Relaxed surfaces of Bi4Mg2Sm2CuNi (Pmm2)

Miller indices refer to the conventional cell with roughly a = 4.4 Å, b = 4.4 Å, c = 12.4 Å. A slab's termination, or an adsorbate's site, needn't be the most stable one. Unless it was free, the lattice is the bulk crystal's, which may come from another functional.

A (001) slab (4 Bi, 1 Cu, 2 Mg, 1 Ni and 2 Sm atoms), relaxed in r2SCAN+rVV10 with the first 5 atoms held:
10
Lattice="4.4167 0 0 0 4.52 0 0 0 25.2018" pbc="T T F"
Mg 0 0 10.945
Bi 2.208 2.26 11.022
Ni 2.208 0 12.47
Bi 0 0 14.027
Sm 2.208 2.26 14.3
Bi 0 0 7.739
Mg 2.208 2.26 7.948
Cu 0 2.26 9.387
Sm 0 0 17.245
Bi 2.208 2.26 17.561

A (001) slab (4 Bi, 1 Cu, 2 Mg, 1 Ni and 2 Sm atoms), relaxed in RPBE with the first 7 atoms held:
10
Lattice="4.5063 0 0 0 4.6227 0 0 0 25.4452" pbc="T T F"
Bi 0 0 6.481
Mg 2.253 2.311 6.721
Cu 0 2.311 8.179
Mg 0 0 9.785
Bi 2.253 2.311 9.864
Ni 2.253 0 11.352
Bi 0 0 12.955
Sm 2.253 2.311 13.257
Sm 0 0 16.22
Bi 2.253 2.311 16.588

A (001) slab (4 Bi, 1 Cu, 2 Mg, 1 Ni and 2 Sm atoms), relaxed in RPBE with the first 5 atoms held:
10
Lattice="4.5063 0 0 0 4.6227 0 0 0 25.4452" pbc="T T F"
Bi 2.253 2.311 6.387
Sm 0 0 6.736
Sm 2.253 2.311 9.732
Bi 0 0 9.99
Ni 2.253 0 11.593
Bi 2.253 2.311 13.055
Mg 0 0 13.257
Cu 0 2.311 14.783
Mg 2.253 2.311 16.212
Bi 0 0 16.494

A (001) slab with H added as an adsorbate (8 Bi, 2 Cu, 1 H, 4 Mg, 2 Ni and 4 Sm atoms), relaxed in RPBE with the first 10 atoms held:
21
Lattice="4.5063 4.6227 0 -4.5063 4.6227 0 0 0 25.4452" pbc="T T F"
Bi -2.253 2.311 6.387
Bi 2.253 2.311 6.387
Sm 0 0 6.736
Sm 0 4.623 6.736
Sm -2.253 2.311 9.732
Sm 2.253 2.311 9.732
Bi 0 0 9.99
Bi 0 4.623 9.99
Ni -2.253 4.623 11.593
Ni 2.253 4.623 11.593
Bi 2.253 2.442 13.102
H -2.253 4.623 13.111
Bi 2.253 6.804 13.102
Mg -4.468 4.623 13.255
Mg -0.038 4.623 13.255
Cu 0 2.311 14.807
Cu 0 6.934 14.807
Mg -2.253 2.895 16.163
Mg -2.253 6.35 16.163
Bi 0.263 4.623 16.464
Bi 4.244 4.623 16.464

A (001) slab with H added as an adsorbate (8 Bi, 2 Cu, 1 H, 4 Mg, 2 Ni and 4 Sm atoms), relaxed in RPBE with the first 10 atoms held:
21
Lattice="4.5063 4.6227 0 -4.5063 4.6227 0 0 0 25.4452" pbc="T T F"
Bi -2.253 2.311 6.387
Bi 2.253 2.311 6.387
Sm 0 0 6.736
Sm 0 4.623 6.736
Sm -2.253 2.311 9.732
Sm 2.253 2.311 9.732
Bi 0 0 9.99
Bi 0 4.623 9.99
Ni -2.253 4.623 11.593
Ni 2.253 4.623 11.593
Bi -2.26 2.319 13.064
Bi -2.26 6.926 13.064
Mg -4.501 4.623 13.192
Mg 0.001 4.623 13.248
Cu -0.02 2.307 14.794
Cu -0.02 6.938 14.794
Mg -2.264 2.902 16.138
Mg -2.264 6.343 16.138
Bi 4 4.623 16.448
Bi 0.297 4.623 16.496
H -3.053 4.623 17.08

A (001) slab (8 Bi, 2 Cu, 4 Mg, 2 Ni and 4 Sm atoms), relaxed in RPBE with the first 10 atoms held:
20
Lattice="4.5063 4.6227 0 -4.5063 4.6227 0 0 0 25.4452" pbc="T T F"
Bi -2.253 2.311 6.387
Bi 2.253 2.311 6.387
Sm 0 0 6.736
Sm 0 4.623 6.736
Sm -2.253 2.311 9.732
Sm 2.253 2.311 9.732
Bi 0 0 9.99
Bi 0 4.623 9.99
Ni -2.253 4.623 11.593
Ni 2.253 4.623 11.593
Bi 2.253 2.315 13.049
Bi 2.253 6.931 13.049
Mg -4.49 4.623 13.251
Mg -0.016 4.623 13.251
Cu 0 2.311 14.797
Cu 0 6.934 14.797
Mg -2.253 2.845 16.165
Mg -2.253 6.4 16.165
Bi 0.243 4.623 16.463
Bi 4.263 4.623 16.463
